Relaxed structures: NiBi4

Films of NiBi4 with (100) faces were cut to different thicknesses. Each has the bulk's composition, and bare surfaces. The in-plane lattice was held at the bulk's, and all atoms relaxed.

NiBi4 (P4/nbm), relaxed in PBEsol:
{"group": "P4/nbm", "origin": 2, "cell": {"a": 6.481, "c": 6.273}, "sites": [["Bi", "8m", 0.0667, 0.5667, 0.2466], ["Ni", "2a", 0.25, 0.25, 0]]}

The (100) surface of NiBi4 (P4/nbm), 6.5 Å film, relaxed in PBEsol:
10
Lattice="6.4807 0 0 0 6.2741 0 0 0 18.6168" pbc="T T F"
Bi 5.224 0.934 6.605
Bi 1.257 5.34 6.605
Ni 3.24 0 8.026
Bi 1.131 1.561 8.713
Bi 5.35 4.713 8.713
Bi 4.371 1.561 9.904
Bi 2.11 4.713 9.904
Ni 0 0 10.591
Bi 1.984 0.934 12.012
Bi 4.497 5.34 12.012

The (100) surface of NiBi4 (P4/nbm), 6.5 Å film, relaxed in r2SCAN:
10
Lattice="6.5715 0 0 0 6.757 0 0 0 18.6168" pbc="T T F"
Bi 5.3 0.925 6.617
Bi 1.271 5.832 6.617
Ni 3.286 0 8.063
Bi 1.139 1.576 8.695
Bi 5.433 5.181 8.695
Bi 4.424 1.576 9.922
Bi 2.147 5.181 9.922
Ni 0 0 10.554
Bi 2.014 0.925 12
Bi 4.557 5.832 12

The (100) surface of NiBi4 (P4/nbm), 9.7 Å film, relaxed in PBEsol:
15
Lattice="6.4807 0 0 0 6.2741 0 0 0 21.858" pbc="T T F"
Bi 5.194 0.996 6.67
Bi 1.287 5.279 6.67
Ni 3.24 0 8.07
Bi 1.135 1.521 8.778
Bi 5.346 4.753 8.778
Bi 4.479 1.633 9.815
Bi 2.001 4.641 9.815
Ni 0 0 10.929
Bi 2.001 1.633 12.043
Bi 4.479 4.641 12.043
Bi 5.346 1.521 13.08
Bi 1.135 4.753 13.08
Ni 3.24 0 13.788
Bi 1.287 0.996 15.188
Bi 5.194 5.279 15.188

The (100) surface of NiBi4 (P4/nbm), 9.7 Å film, relaxed in r2SCAN:
15
Lattice="6.5715 0 0 0 6.757 0 0 0 21.858" pbc="T T F"
Bi 5.229 0.889 6.654
Bi 1.342 5.868 6.654
Ni 3.286 0 8.122
Bi 1.336 1.521 8.963
Bi 5.236 5.237 8.963
Bi 4.649 1.789 9.593
Bi 1.922 4.968 9.593
Ni 0 0 10.929
Bi 1.922 1.789 12.265
Bi 4.649 4.968 12.265
Bi 5.236 1.521 12.895
Bi 1.336 5.237 12.895
Ni 3.286 0 13.736
Bi 1.342 0.889 15.204
Bi 5.229 5.868 15.204

The (100) surface of NiBi4 (P4/nbm), 13.0 Å film, relaxed in PBEsol:
20
Lattice="6.4807 0 0 0 6.2741 0 0 0 25.0992" pbc="T T F"
Bi 5.19 0.946 6.604
Bi 1.291 5.328 6.604
Ni 3.24 0 8.059
Bi 1.12 1.531 8.748
Bi 5.361 4.743 8.748
Bi 4.461 1.622 9.818
Bi 2.02 4.652 9.818
Ni 0 0 10.847
Bi 1.973 1.547 12.067
Bi 4.507 4.727 12.067
Bi 5.214 1.547 13.033
Bi 1.267 4.727 13.033
Ni 3.24 0 14.253
Bi 1.22 1.622 15.281
Bi 5.26 4.652 15.281
Bi 4.36 1.531 16.351
Bi 2.121 4.743 16.351
Ni 0 0 17.04
Bi 1.949 0.946 18.495
Bi 4.531 5.328 18.495

The (100) surface of NiBi4 (P4/nbm), 13.0 Å film, relaxed in r2SCAN:
20
Lattice="6.5715 0 0 0 6.757 0 0 0 25.0992" pbc="T T F"
Bi 5.197 0.81 6.546
Bi 1.374 5.947 6.546
Ni 3.286 0 8.107
Bi 1.311 1.529 8.952
Bi 5.26 5.228 8.952
Bi 4.674 1.771 9.561
Bi 1.897 4.986 9.561
Ni 0 0 10.852
Bi 1.842 1.593 12.273
Bi 4.73 5.164 12.273
Bi 5.127 1.593 12.826
Bi 1.444 5.164 12.826
Ni 3.286 0 14.247
Bi 1.388 1.771 15.538
Bi 5.183 4.986 15.538
Bi 4.597 1.529 16.147
Bi 1.975 5.228 16.147
Ni 0 0 16.992
Bi 1.911 0.81 18.553
Bi 4.66 5.947 18.553
